Relaxed structures from a DFT study of an O vacancy holding one H in amorphous Ga2O3

They can include metastable forms and reference structures, such as a clean host or a free molecule. Learned potentials proposed many of the starting structures, and made any amorphous part.

A periodic cell (Ga72HO107, charge +1), relaxed in r2SCAN:
180
Lattice="12.8044 0 0 0 12.8044 0 0 0 12.8044" pbc="T T T"
Ga 0.456 2.971 0.001
O 8.533 9.36 0.066
O 0.135 11.785 0.118
Ga 8.004 1.886 0.223
O 10.272 12.16 0.231
O 6.244 1.283 0.271
Ga 2.928 7.588 0.298
O 11.52 2.14 0.429
O 5.336 11.061 0.455
Ga 1.861 12.636 0.51
O 11.816 8.777 0.669
Ga 11.697 0.325 0.843
O 3.696 2.5 0.848
O 4.381 6.348 0.836
Ga 8.753 11.14 0.784
Ga 12.562 7.12 0.991
Ga 9.975 8.64 1.031
Ga 7.256 4.996 1.125
O 4 8.881 1.135
O 2.435 10.96 1.282
O 1.513 7.303 1.416
Ga 5.35 2.252 1.607
O 0.959 3.372 1.753
O 6.888 6.661 1.814
O 8.488 1.69 2.015
O 5.911 4.01 2.033
Ga 5.146 7.617 2.012
O 1.996 0.703 2.143
O 7.45 11.738 2.065
O 11.818 5.833 2.205
O 9.745 10.204 2.158
Ga 5.919 10.729 2.183
O 8.887 4.641 2.263
Ga 2.442 2.474 2.519
O 9.526 7.614 2.626
O 6.37 9.003 2.63
O 12.09 0.333 2.661
Ga 0.404 4.716 2.81
Ga 10.121 5.898 2.901
O 5.701 1.157 3.04
Ga 7.729 7.797 2.959
Ga 2.946 10.598 2.957
Ga 7.562 0.453 3.201
Ga 8.97 3.05 3.172
Ga 4.698 4.847 3.22
Ga 1.558 7.745 3.274
O 4.601 11.352 3.339
O 3.374 3.703 3.416
O 12.702 8.431 3.398
O 1.567 5.933 3.594
Ga 0.93 0.3 3.712
O 4.75 6.7 3.676
O 2.968 8.865 3.709
O 9.358 12.618 3.81
Ga 9.583 10.77 3.862
Ga 10.932 0.713 4.063
O 1.767 11.457 4.13
O 1.852 1.748 4.427
O 10.357 2.486 4.376
O 0.134 3.92 4.411
Ga 4.979 0.001 4.522
O 7.747 2.469 4.487
O 10.094 5.265 4.629
O 7.535 7.231 4.735
O 5.727 4.447 4.81
O 6.801 12.508 4.772
Ga 12.201 9.251 4.887
O 8.243 10.174 5.051
O 10.982 10.65 5.054
O 12.353 0.3 5.166
Ga 3.836 8.062 5.22
Ga 6.063 2.754 5.413
Ga 1.2 5.643 5.381
Ga 11.498 3.907 5.545
Ga 6.157 6.076 5.474
O 5.521 9.233 5.524
O 4.76 1.514 5.628
O 2.042 7.281 5.778
Ga 7.281 8.783 5.798
Ga 2.119 10.92 5.87
Ga 1.566 2.704 5.962
O 10.869 8.316 5.951
Ga 8.777 2.225 6.051
Ga 9.053 5.55 6.069
O 0.734 9.608 6.078
Ga 7.773 11.765 6.14
O 3.936 11.924 6.093
O 12.319 5.612 6.183
O 2.188 4.464 6.364
O 4.776 6.849 6.374
O 8.944 0.476 6.506
O 3.203 9.474 6.548
O 12.601 2.836 6.732
O 9.769 3.723 6.68
O 7.423 5.682 6.824
Ga 12.365 12.416 6.846
Ga 10.437 9.882 6.92
Ga 4.887 10.289 6.937
O 7.167 2.738 6.964
Ga 11.523 6.995 7.02
O 1.353 12.039 7.157
Ga 3.943 0.676 7.252
Ga 1.623 8.391 7.326
O 6.332 11.393 7.348
O 2.576 1.932 7.387
O 7.775 8.325 7.514
O 8.956 10.962 7.486
O 10.001 6.137 7.609
O 11.762 10.915 7.696
O 11.231 0.681 7.886
Ga 2.583 5.209 8.025
Ga 4.654 7.332 8.149
O 12.759 7.719 8.114
Ga 9.553 12.681 8.26
O 5.378 0.924 8.425
Ga 12.085 2.249 8.41
O 2.854 7.006 8.361
O 3.959 4.034 8.481
Ga 9.83 4.47 8.506
O 5.074 9.063 8.511
Ga 6.826 2.029 8.622
Ga 7.648 6.677 8.595
O 10.323 9.169 8.751
Ga 1.746 11.33 8.873
O 3.251 12.373 8.942
Ga 8.47 9.445 8.957
O 1.829 9.465 8.96
O 7.953 0.571 9.059
Ga 2.38 2.706 9.11
O 5.814 6.25 9.122
Ga 6.504 12.13 9.096
O 10.784 3.199 9.276
O 1.476 4.402 9.274
O 0.772 1.715 9.352
O 8.407 5.141 9.398
Ga 11.464 10.673 9.537
Ga 5.269 4.478 9.618
O 7.093 10.438 9.811
O 6.673 3.308 9.936
Ga 12.26 7.817 9.909
O 9.948 11.703 9.886
O 8.223 7.856 9.987
O 0.336 11.733 9.992
H 11.004 6.725 10.182
Ga 5.599 9.406 10.32
Ga 3.813 0.293 10.541
O 1 7.018 10.495
Ga 2.426 8.486 10.476
O 3.443 2.142 10.573
O 5.545 12.489 10.678
Ga 0.267 0.612 10.764
O 11.301 0.984 10.831
O 12.039 9.436 10.809
O 3.921 9.844 10.891
Ga 0.868 5.166 10.963
Ga 7.908 4.392 11.096
O 12.427 3.707 11.304
Ga 9.671 0.006 11.355
Ga 10.792 2.74 11.414
O 4.726 4.667 11.37
O 3.454 7.174 11.357
O 9.778 4.385 11.532
O 9.075 1.771 11.579
O 6.066 8.182 11.635
Ga 10.647 5.946 11.749
Ga 7.925 7.788 11.835
Ga 5.179 6.466 11.906
Ga 3.516 3.402 12.042
O 7.117 5.93 12.01
O 3.094 12.224 11.986
O 1.775 9.206 12.148
O 1.154 1.297 12.25
O 1.927 4.262 12.196
O 7.999 12.128 12.154
O 12.346 6.023 12.365
Ga 0.102 9.973 12.429
Ga 6.219 12.377 12.366
O 9.573 7.092 12.663
Ga 3.608 10.414 12.665
O 7.525 3.616 12.756

A periodic cell (Ga72HO107, charge +1), relaxed in HSE06:
180
Lattice="12.8044 0 0 0 12.8044 0 0 0 12.8044" pbc="T T T"
Ga 0.458 2.956 0
O 8.538 9.346 0.062
O 0.134 11.768 0.141
Ga 8.014 1.91 0.244
O 10.271 12.158 0.24
O 6.268 1.284 0.283
Ga 2.93 7.602 0.299
O 11.529 2.126 0.43
O 5.347 11.078 0.459
Ga 1.857 12.626 0.51
O 11.809 8.768 0.668
O 3.71 2.496 0.839
O 4.38 6.36 0.826
Ga 8.756 11.124 0.78
Ga 11.699 0.315 0.85
Ga 12.566 7.118 0.988
Ga 9.97 8.626 1.026
Ga 7.258 4.991 1.139
O 4.008 8.885 1.131
O 2.456 10.965 1.29
O 1.515 7.308 1.416
Ga 5.351 2.246 1.611
O 0.962 3.384 1.746
O 6.889 6.658 1.801
O 8.486 1.7 2.034
O 5.916 4.002 2.036
Ga 5.146 7.612 2.009
O 1.983 0.707 2.138
O 7.457 11.729 2.061
O 11.818 5.834 2.202
O 9.729 10.186 2.163
Ga 5.923 10.727 2.181
O 8.889 4.635 2.278
Ga 2.433 2.473 2.511
O 9.515 7.595 2.61
O 6.372 8.999 2.612
O 12.089 0.335 2.667
Ga 0.402 4.719 2.809
Ga 10.124 5.892 2.904
Ga 7.723 7.792 2.946
O 5.712 1.147 3.036
Ga 2.955 10.604 2.967
Ga 7.568 0.439 3.191
Ga 8.97 3.05 3.195
Ga 4.704 4.835 3.224
Ga 1.56 7.747 3.273
O 4.612 11.353 3.342
O 3.389 3.683 3.395
O 12.714 8.44 3.412
O 1.558 5.938 3.595
Ga 0.927 0.3 3.713
O 4.761 6.682 3.658
O 2.972 8.864 3.707
O 9.365 12.614 3.81
Ga 9.581 10.768 3.862
Ga 10.933 0.714 4.067
O 1.784 11.467 4.139
O 1.83 1.758 4.421
O 10.361 2.484 4.379
O 0.126 3.934 4.406
Ga 4.997 0.003 4.523
O 7.749 2.501 4.512
O 10.093 5.264 4.632
O 7.513 7.252 4.719
O 5.715 4.45 4.823
O 6.815 12.516 4.771
Ga 12.204 9.249 4.899
O 8.24 10.182 5.054
O 10.972 10.632 5.053
O 12.347 0.278 5.166
Ga 3.824 8.085 5.233
Ga 6.064 2.766 5.432
Ga 1.198 5.649 5.38
Ga 11.5 3.908 5.541
Ga 6.155 6.089 5.453
O 5.516 9.247 5.527
O 4.774 1.511 5.629
O 2.038 7.288 5.776
Ga 7.272 8.792 5.789
Ga 2.116 10.925 5.878
Ga 1.564 2.704 5.962
O 10.883 8.319 5.97
Ga 8.765 2.231 6.069
Ga 9.067 5.53 6.081
O 0.738 9.61 6.084
Ga 7.775 11.771 6.144
O 3.939 11.928 6.102
O 12.32 5.616 6.179
O 2.175 4.465 6.364
O 4.783 6.871 6.355
O 8.936 0.486 6.517
O 3.201 9.482 6.55
O 12.598 2.834 6.723
O 9.766 3.722 6.685
O 7.431 5.699 6.798
Ga 10.432 9.886 6.923
Ga 4.888 10.296 6.939
Ga 12.362 12.412 6.851
O 7.158 2.74 6.982
Ga 11.53 6.992 7.028
O 1.347 12.03 7.167
Ga 3.948 0.679 7.251
Ga 1.621 8.391 7.331
O 6.332 11.4 7.349
O 2.579 1.931 7.384
O 7.763 8.327 7.504
O 8.956 10.972 7.481
O 10.015 6.126 7.61
O 11.754 10.916 7.699
O 11.23 0.68 7.883
Ga 2.579 5.198 8.027
Ga 4.648 7.334 8.133
O 12.759 7.72 8.123
O 2.856 6.992 8.339
Ga 9.551 12.681 8.263
O 5.375 0.922 8.428
Ga 12.082 2.249 8.399
O 3.954 4.032 8.487
Ga 9.835 4.473 8.516
O 5.059 9.063 8.511
Ga 6.816 2.027 8.635
Ga 7.639 6.675 8.581
O 10.302 9.186 8.751
Ga 8.453 9.439 8.944
Ga 1.74 11.328 8.882
O 1.839 9.462 8.967
O 3.239 12.375 8.954
O 7.947 0.574 9.059
Ga 2.379 2.698 9.11
O 5.808 6.246 9.092
Ga 6.505 12.131 9.098
O 0.764 1.716 9.345
O 10.801 3.209 9.269
O 1.478 4.391 9.274
O 8.4 5.141 9.383
Ga 11.448 10.663 9.535
Ga 5.265 4.487 9.613
O 7.079 10.432 9.796
O 6.669 3.321 9.933
Ga 12.285 7.804 9.922
O 9.956 11.719 9.888
O 8.21 7.853 9.971
O 0.329 11.732 9.993
H 11.007 6.726 10.169
Ga 5.592 9.401 10.315
Ga 3.813 0.287 10.546
O 1.015 6.997 10.492
Ga 2.431 8.503 10.492
O 3.438 2.135 10.572
O 5.55 12.5 10.682
Ga 0.255 0.614 10.751
O 11.295 0.988 10.835
O 12.046 9.43 10.8
O 3.924 9.849 10.907
Ga 0.872 5.151 10.961
Ga 7.904 4.407 11.091
O 12.42 3.714 11.324
Ga 9.671 0.002 11.368
Ga 10.794 2.736 11.423
O 4.715 4.676 11.359
O 3.458 7.193 11.36
O 9.778 4.385 11.505
O 9.083 1.763 11.609
O 6.068 8.177 11.617
Ga 10.649 5.941 11.746
Ga 7.924 7.784 11.818
Ga 5.176 6.47 11.906
Ga 3.522 3.397 12.036
O 7.109 5.933 11.996
O 3.099 12.227 11.996
O 8.006 12.099 12.146
O 1.14 1.279 12.244
O 1.926 4.237 12.183
O 1.763 9.2 12.154
O 12.343 6.037 12.357
Ga 0.094 9.966 12.43
Ga 6.237 12.385 12.364
O 9.571 7.09 12.64
Ga 3.628 10.428 12.677
O 7.543 3.634 12.758

A periodic cell (Ga72HO107, net moment 1 μB), relaxed in r2SCAN:
180
Lattice="12.8044 0 0 0 12.8044 0 0 0 12.8044" pbc="T T T"
Ga 0.454 3.004 0.036
Ga 10.82 5.36 0.009
O 9.728 6.869 0.097
Ga 12.76 7.182 0.106
Ga 2.955 7.635 0.111
O 8.665 9.17 0.117
Ga 7.887 1.905 0.222
O 10.263 12.064 0.243
O 6.186 1.19 0.275
O 11.525 2.1 0.426
O 11.918 8.813 0.465
O 5.331 11.075 0.517
Ga 1.886 12.749 0.508
O 4.368 6.406 0.618
Ga 11.665 0.278 0.815
O 3.656 2.595 0.791
Ga 8.79 10.973 0.802
Ga 10.132 8.476 1.118
O 3.939 8.903 1.086
Ga 7.108 4.938 1.179
O 1.482 7.291 1.15
O 2.408 11.06 1.294
Ga 5.264 2.195 1.583
O 0.978 3.458 1.737
O 6.748 6.576 1.906
Ga 5.056 7.591 1.944
O 8.428 1.624 1.973
O 11.338 5.247 1.953
O 1.979 0.799 2.147
O 5.797 3.945 2.112
O 7.485 11.616 2.071
O 9.846 10.091 2.155
Ga 5.907 10.691 2.234
O 8.659 4.58 2.341
O 12.097 0.273 2.62
Ga 2.395 2.561 2.586
O 6.314 8.941 2.592
Ga 0.113 4.665 2.765
O 9.457 7.545 2.754
Ga 2.891 10.568 2.949
O 5.633 1.05 2.98
Ga 9.922 5.793 3.038
Ga 7.638 7.72 3.006
Ga 1.381 7.788 2.972
Ga 7.54 0.37 3.17
Ga 8.879 2.965 3.158
Ga 4.688 4.847 3.344
O 12.607 8.586 3.279
O 4.561 11.28 3.37
O 3.276 3.804 3.498
O 1.164 6.023 3.469
O 4.513 6.721 3.579
O 2.81 8.826 3.62
Ga 0.92 0.313 3.711
O 9.345 12.51 3.748
Ga 9.602 10.666 3.846
Ga 10.895 0.638 3.989
O 1.758 11.481 4.128
O 10.265 2.367 4.283
O 0.041 3.835 4.371
O 1.851 1.743 4.457
O 7.687 2.333 4.463
Ga 4.956 12.775 4.513
O 6.774 12.42 4.726
O 10.013 5.182 4.752
O 7.435 7.171 4.781
O 5.771 4.456 4.88
Ga 12.251 9.202 4.899
O 8.256 10.096 5.033
O 10.989 10.59 5.049
O 12.313 0.321 5.128
Ga 3.816 7.962 5.098
Ga 1.196 5.667 5.28
Ga 6.105 2.736 5.468
O 5.544 9.23 5.482
O 4.778 1.512 5.617
Ga 11.548 3.916 5.637
Ga 6.301 5.969 5.723
O 2.107 7.219 5.754
Ga 7.275 8.727 5.818
Ga 2.123 10.907 5.852
Ga 8.885 2.148 5.964
Ga 1.584 2.699 5.989
O 11.013 8.258 6.016
O 0.774 9.586 6.094
Ga 7.776 11.709 6.095
O 3.932 11.937 6.104
O 2.212 4.455 6.219
O 12.367 5.629 6.164
O 8.963 0.396 6.446
Ga 9.204 5.22 6.409
O 4.86 6.857 6.378
O 3.233 9.443 6.453
O 9.967 3.505 6.689
O 12.664 2.842 6.821
Ga 12.35 12.492 6.825
O 7.292 2.735 6.927
Ga 10.475 9.862 6.863
Ga 4.894 10.259 6.889
O 7.541 5.596 7.035
O 1.353 12.112 7.085
Ga 11.656 6.967 7.167
Ga 4.01 0.709 7.254
Ga 1.709 8.356 7.321
O 6.322 11.395 7.313
O 2.614 1.956 7.425
O 8.955 10.928 7.449
O 7.775 8.309 7.546
O 11.745 10.984 7.64
O 10.117 6.112 7.746
Ga 2.811 5.159 7.831
O 11.206 0.729 7.891
O 4.382 4.236 8.054
Ga 4.708 7.33 8.165
O 0.09 7.794 8.235
Ga 9.568 12.639 8.224
O 2.896 6.973 8.304
O 5.478 0.981 8.385
Ga 11.923 2.335 8.449
O 5.044 9.086 8.542
Ga 6.952 2.083 8.605
Ga 7.793 6.694 8.702
O 10.352 9.176 8.667
Ga 1.765 11.457 8.79
Ga 8.525 9.492 8.914
O 2.02 9.61 8.87
O 3.272 12.492 8.936
O 8.014 0.579 9.037
Ga 6.529 12.178 9.04
Ga 2.279 2.589 9.14
O 1.835 4.381 9.21
O 5.919 6.361 9.233
Ga 10.427 4.992 9.306
O 12.145 5.536 9.438
O 0.604 1.886 9.499
O 10.688 3.16 9.534
Ga 5.357 4.525 9.505
Ga 11.493 10.604 9.457
O 8.653 5.302 9.684
O 7.157 10.502 9.745
O 6.788 3.405 9.88
O 9.975 11.649 9.852
O 0.371 11.816 9.906
Ga 12.137 7.605 9.983
O 8.273 7.962 10.036
Ga 5.755 9.428 10.299
Ga 2.757 8.949 10.405
O 3.514 2.177 10.49
H 10.707 7.307 10.51
Ga 3.891 0.333 10.552
Ga 0.71 5.038 10.642
O 12.26 9.476 10.66
O 5.629 12.566 10.659
Ga 0.216 0.588 10.816
O 11.245 0.903 10.929
O 4.154 10.105 10.914
O 3.483 7.391 11.13
Ga 7.926 4.428 11.182
O 4.67 4.748 11.211
O 0.678 6.901 11.207
Ga 9.606 12.669 11.368
Ga 10.644 2.62 11.497
O 8.969 1.619 11.629
O 6.144 8.218 11.628
Ga 5.224 6.539 11.731
Ga 3.498 3.462 11.949
O 1.804 4.121 11.922
O 9.669 4.206 11.922
O 12.151 4.239 11.898
Ga 8.041 7.715 11.87
O 1.9 9.423 12.039
O 3.154 12.334 12.023
O 7.146 5.964 12.075
O 7.996 11.87 12.132
O 1.167 1.379 12.211
Ga 0.145 10.093 12.274
Ga 6.255 12.297 12.354
O 7.25 3.583 12.74
Ga 3.619 10.51 12.721
O 0.168 11.895 12.795

A periodic cell (Ga72HO107, net moment 1 μB), relaxed in HSE06:
180
Lattice="12.8044 0 0 0 12.8044 0 0 0 12.8044" pbc="T T T"
Ga 0.454 2.997 0.041
Ga 10.819 5.353 0.009
O 0.171 11.884 0.015
O 9.74 6.866 0.079
Ga 12.771 7.194 0.117
Ga 2.959 7.653 0.114
O 8.667 9.161 0.105
Ga 7.891 1.911 0.226
O 10.265 12.058 0.246
O 6.196 1.195 0.275
O 11.53 2.092 0.422
O 11.916 8.814 0.466
O 5.339 11.086 0.512
Ga 1.885 12.746 0.509
O 4.365 6.42 0.617
Ga 11.669 0.272 0.816
O 3.666 2.594 0.782
Ga 8.793 10.962 0.796
Ga 10.127 8.465 1.104
O 3.952 8.911 1.083
Ga 7.11 4.928 1.194
O 1.491 7.307 1.157
O 2.43 11.07 1.3
Ga 5.262 2.189 1.584
O 0.975 3.465 1.738
O 6.742 6.565 1.904
Ga 5.053 7.588 1.948
O 8.418 1.621 1.978
O 11.336 5.248 1.95
O 1.966 0.803 2.146
O 5.796 3.938 2.113
O 7.486 11.601 2.065
O 9.825 10.07 2.155
Ga 5.906 10.681 2.223
O 8.661 4.569 2.352
O 12.093 0.276 2.622
Ga 2.374 2.559 2.599
O 6.317 8.933 2.579
O 9.445 7.526 2.734
Ga 0.108 4.671 2.763
O 5.639 1.04 2.973
Ga 9.923 5.784 3.038
Ga 7.634 7.709 2.997
Ga 1.389 7.79 2.98
Ga 2.902 10.574 2.956
Ga 7.54 0.351 3.154
Ga 8.871 2.953 3.163
Ga 4.689 4.841 3.346
O 12.623 8.586 3.301
O 4.574 11.28 3.368
O 3.293 3.783 3.49
O 1.162 6.024 3.47
O 4.509 6.713 3.572
O 2.82 8.828 3.616
Ga 0.912 0.307 3.71
O 9.347 12.499 3.742
Ga 9.597 10.659 3.844
Ga 10.89 0.633 3.987
O 1.773 11.489 4.134
O 10.252 2.35 4.277
O 0.024 3.849 4.367
O 1.817 1.755 4.452
O 7.684 2.354 4.475
Ga 4.972 12.773 4.512
O 6.785 12.425 4.723
O 10.022 5.198 4.756
O 7.424 7.181 4.772
O 5.765 4.458 4.887
Ga 12.249 9.199 4.911
O 8.251 10.101 5.037
O 10.976 10.571 5.05
O 12.304 0.294 5.125
Ga 3.817 7.967 5.1
Ga 1.199 5.676 5.28
Ga 6.106 2.741 5.476
O 5.538 9.228 5.489
O 4.79 1.507 5.614
Ga 11.555 3.933 5.648
Ga 6.304 5.973 5.716
O 2.112 7.226 5.751
Ga 7.27 8.732 5.813
Ga 2.123 10.907 5.857
Ga 8.88 2.15 5.962
Ga 1.581 2.702 5.993
O 11.022 8.262 6.037
O 0.778 9.586 6.097
Ga 7.779 11.714 6.096
O 3.937 11.939 6.108
O 2.199 4.459 6.226
O 12.376 5.637 6.167
Ga 9.216 5.223 6.409
O 4.868 6.864 6.369
O 8.957 0.402 6.45
O 3.232 9.45 6.454
O 9.967 3.507 6.67
O 12.663 2.846 6.82
Ga 12.349 12.486 6.826
O 7.289 2.734 6.934
Ga 10.472 9.865 6.87
Ga 4.894 10.263 6.887
O 7.555 5.609 7.017
O 1.348 12.102 7.089
Ga 11.663 6.967 7.176
Ga 4.013 0.71 7.251
Ga 1.712 8.36 7.324
O 6.323 11.396 7.311
O 2.617 1.957 7.421
O 8.956 10.935 7.447
O 7.772 8.308 7.537
O 11.742 10.983 7.645
O 10.134 6.097 7.746
Ga 2.798 5.155 7.841
O 11.205 0.726 7.884
O 4.361 4.235 8.078
Ga 4.706 7.331 8.153
O 0.097 7.788 8.242
Ga 9.564 12.642 8.223
O 2.9 6.968 8.289
O 5.476 0.978 8.383
Ga 11.925 2.328 8.444
O 5.039 9.084 8.537
Ga 6.945 2.085 8.608
Ga 7.786 6.689 8.696
O 10.338 9.192 8.672
Ga 1.762 11.457 8.794
Ga 8.512 9.486 8.903
O 2.027 9.613 8.876
O 3.262 12.497 8.94
O 8.007 0.582 9.03
Ga 6.53 12.18 9.037
Ga 2.28 2.588 9.137
O 1.819 4.375 9.213
O 5.917 6.356 9.208
Ga 10.43 4.992 9.315
O 0.608 1.875 9.484
O 10.706 3.165 9.531
Ga 5.354 4.533 9.51
O 12.141 5.544 9.464
Ga 11.48 10.604 9.46
O 8.654 5.304 9.677
O 7.148 10.498 9.734
O 6.787 3.415 9.875
O 9.981 11.668 9.852
O 0.375 11.817 9.913
Ga 12.15 7.605 9.992
O 8.267 7.957 10.024
Ga 5.748 9.427 10.29
Ga 2.755 8.961 10.417
O 3.507 2.173 10.489
H 10.705 7.329 10.502
Ga 3.89 0.33 10.551
Ga 0.706 5.037 10.656
O 12.258 9.485 10.663
O 5.628 12.567 10.657
Ga 0.216 0.593 10.806
O 11.25 0.907 10.935
O 4.156 10.106 10.92
O 3.481 7.405 11.136
Ga 7.928 4.44 11.18
O 4.665 4.754 11.213
O 0.676 6.898 11.22
Ga 9.612 12.668 11.376
Ga 10.647 2.617 11.498
O 8.979 1.613 11.644
O 6.143 8.209 11.603
Ga 5.219 6.541 11.739
Ga 3.496 3.458 11.946
O 1.8 4.104 11.916
O 9.677 4.207 11.901
O 12.153 4.238 11.912
Ga 8.038 7.713 11.855
O 1.897 9.428 12.046
O 3.154 12.337 12.024
O 7.144 5.968 12.067
O 8.001 11.867 12.133
O 1.154 1.369 12.213
Ga 0.142 10.094 12.276
Ga 6.263 12.304 12.348
O 7.273 3.593 12.744
Ga 3.629 10.521 12.725

A periodic cell (Ga72HO107, charge -1), relaxed in r2SCAN:
180
Lattice="12.8044 0 0 0 12.8044 0 0 0 12.8044" pbc="T T T"
Ga 0.502 2.965 0.004
Ga 10.797 5.601 0.024
O 0.176 11.851 0.023
Ga 12.694 7.028 0.054
Ga 2.907 7.613 0.091
O 8.666 9.294 0.075
Ga 7.941 1.878 0.219
O 9.475 6.933 0.195
O 10.285 12.083 0.223
O 6.195 1.257 0.253
O 11.889 8.745 0.443
O 11.557 2.076 0.465
O 5.347 11.081 0.51
Ga 1.884 12.714 0.502
O 4.332 6.395 0.621
Ga 11.692 0.271 0.828
O 3.649 2.575 0.793
Ga 8.797 11.045 0.793
O 1.423 7.283 1.112
Ga 10.095 8.533 1.111
O 3.921 8.887 1.066
Ga 7.126 4.97 1.175
O 2.426 11.045 1.298
Ga 5.264 2.206 1.586
O 0.954 3.455 1.731
O 6.726 6.604 1.892
Ga 5.032 7.595 1.93
O 8.449 1.623 1.984
O 1.959 0.791 2.133
O 5.786 3.968 2.059
O 11.249 5.199 2.058
O 7.487 11.646 2.079
O 9.849 10.136 2.157
Ga 5.918 10.707 2.232
O 8.588 4.627 2.446
O 12.098 0.227 2.642
Ga 2.382 2.56 2.561
O 6.292 8.954 2.594
Ga 0.061 4.652 2.759
O 9.443 7.596 2.808
Ga 1.341 7.774 2.927
O 5.637 1.053 2.976
Ga 7.618 7.734 3.008
Ga 2.893 10.546 2.952
Ga 9.885 5.832 3.111
Ga 7.551 0.389 3.194
Ga 8.891 2.981 3.155
Ga 4.687 4.847 3.318
O 12.59 8.595 3.287
O 1.144 6.014 3.45
O 4.56 11.279 3.365
O 3.304 3.766 3.488
O 4.503 6.716 3.572
O 2.788 8.8 3.6
Ga 0.922 0.299 3.708
O 9.347 12.514 3.779
Ga 9.611 10.667 3.861
Ga 10.902 0.641 3.997
O 1.771 11.474 4.13
O 10.276 2.374 4.278
O 1.844 1.737 4.443
O 0.059 3.848 4.391
O 7.691 2.308 4.455
Ga 4.956 12.768 4.507
O 6.769 12.409 4.731
O 10.007 5.204 4.815
O 7.42 7.169 4.781
O 5.779 4.45 4.857
Ga 12.244 9.184 4.917
O 8.259 10.094 5.041
O 12.318 0.313 5.139
Ga 3.786 7.938 5.088
O 10.989 10.58 5.073
Ga 1.179 5.65 5.263
Ga 6.106 2.732 5.458
O 5.56 9.23 5.49
O 4.785 1.503 5.607
Ga 11.535 3.924 5.637
Ga 6.292 5.963 5.718
O 2.092 7.203 5.75
Ga 7.284 8.72 5.828
Ga 2.129 10.896 5.855
Ga 8.879 2.139 5.967
Ga 1.569 2.698 5.971
O 11.015 8.247 6.043
O 0.779 9.58 6.095
Ga 7.771 11.7 6.105
O 3.936 11.926 6.109
O 2.216 4.45 6.207
O 12.368 5.623 6.182
O 4.847 6.852 6.369
O 3.24 9.425 6.439
O 8.941 0.392 6.46
Ga 9.189 5.2 6.462
O 9.957 3.485 6.684
O 12.656 2.837 6.807
Ga 12.351 12.472 6.832
O 7.285 2.739 6.922
Ga 10.476 9.848 6.891
Ga 4.9 10.244 6.892
O 7.517 5.602 7.046
O 1.358 12.1 7.085
Ga 4.019 0.703 7.247
Ga 11.651 6.944 7.2
Ga 1.701 8.342 7.32
O 6.321 11.389 7.328
O 2.635 1.959 7.394
O 8.955 10.926 7.463
O 7.784 8.315 7.559
O 11.758 10.963 7.66
Ga 2.819 5.14 7.822
O 10.101 6.113 7.775
O 11.197 0.712 7.874
O 4.404 4.245 8.054
Ga 4.699 7.321 8.162
O 0.087 7.809 8.235
Ga 9.565 12.636 8.234
O 2.89 6.957 8.295
O 5.487 0.984 8.374
Ga 11.904 2.33 8.432
O 5.053 9.075 8.543
Ga 6.961 2.091 8.611
Ga 7.782 6.71 8.717
O 10.341 9.178 8.698
Ga 1.766 11.449 8.792
Ga 8.52 9.499 8.943
O 2.042 9.604 8.858
O 3.265 12.502 8.939
O 8.014 0.581 9.05
Ga 2.282 2.556 9.116
Ga 6.525 12.185 9.051
O 1.841 4.346 9.194
O 5.91 6.37 9.239
O 0.621 1.809 9.405
O 10.613 3.145 9.436
Ga 10.424 4.989 9.362
O 12.138 5.566 9.419
Ga 5.38 4.525 9.513
Ga 11.496 10.596 9.482
O 8.63 5.312 9.672
O 7.151 10.514 9.772
O 6.804 3.4 9.896
O 9.979 11.658 9.868
O 0.38 11.799 9.916
Ga 12.175 7.576 10.004
O 8.234 7.978 10.064
Ga 5.757 9.416 10.311
Ga 2.75 8.937 10.406
O 3.498 2.18 10.494
Ga 3.874 0.337 10.561
Ga 0.721 4.984 10.615
H 10.734 7.328 10.56
O 12.287 9.464 10.662
O 5.617 12.586 10.659
Ga 0.234 0.595 10.785
O 11.274 0.924 10.902
O 4.153 10.101 10.904
O 3.505 7.391 11.121
Ga 7.986 4.458 11.201
O 4.686 4.734 11.213
O 0.741 6.876 11.164
Ga 9.648 12.74 11.357
Ga 10.75 2.681 11.468
O 12.308 3.804 11.51
O 9.043 1.709 11.62
Ga 5.212 6.532 11.744
O 6.131 8.233 11.674
O 9.831 4.371 11.821
Ga 8.015 7.748 11.916
Ga 3.498 3.481 11.961
O 1.859 4.226 12.009
O 1.908 9.411 12.043
O 3.18 12.317 12.036
O 7.094 5.948 12.064
O 1.213 1.34 12.182
O 8.003 12.037 12.168
Ga 0.131 10.034 12.311
Ga 6.234 12.343 12.359
Ga 3.631 10.489 12.719
O 7.445 3.61 12.783
